Relaxed crystal structures

ThMnGe3 (I4mm), relaxed in r2SCAN:
{"group": "I4mm", "cell": {"a": 4.408, "c": 9.932}, "sites": [["Th", "2a", 0, 0, 0], ["Mn", "2a", 0, 0, 0.6827], ["Ge", "2a", 0, 0, 0.45], ["Ge", "4b", 0, 0.5, 0.2695]]}

CeMn2Ge2 (I4/mmm), relaxed in r2SCAN:
{"group": "I4/mmm", "cell": {"a": 4.132, "c": 11.138}, "sites": [["Ce", "2a", 0, 0, 0], ["Mn", "4d", 0, 0.5, 0.25], ["Ge", "4e", 0, 0, 0.3821]]}

ThMnGe (P4/nmm), relaxed in r2SCAN:
{"group": "P4/nmm", "origin": 2, "cell": {"a": 4.174, "c": 7.44}, "sites": [["Th", "2c", 0.25, 0.25, 0.6615], ["Mn", "2a", 0.75, 0.25, 0], ["Ge", "2c", 0.25, 0.25, 0.2172]]}

ThMnGe (P4/nmm), relaxed in PBE:
{"group": "P4/nmm", "origin": 2, "cell": {"a": 4.198, "c": 7.081}, "sites": [["Th", "2c", 0.25, 0.25, 0.6748], ["Mn", "2a", 0.75, 0.25, 0], ["Ge", "2c", 0.25, 0.25, 0.2103]]}

Mn2RhGe2 (P-6m2), relaxed in r2SCAN:
{"group": "P-6m2", "cell": {"a": 4.11, "c": 5.561}, "sites": [["Mn", "2g", 0, 0, 0.2623], ["Ge", "1c", "1/3", "2/3", 0], ["Ge", "1f", "2/3", "1/3", 0.5], ["Rh", "1e", "2/3", "1/3", 0]]}
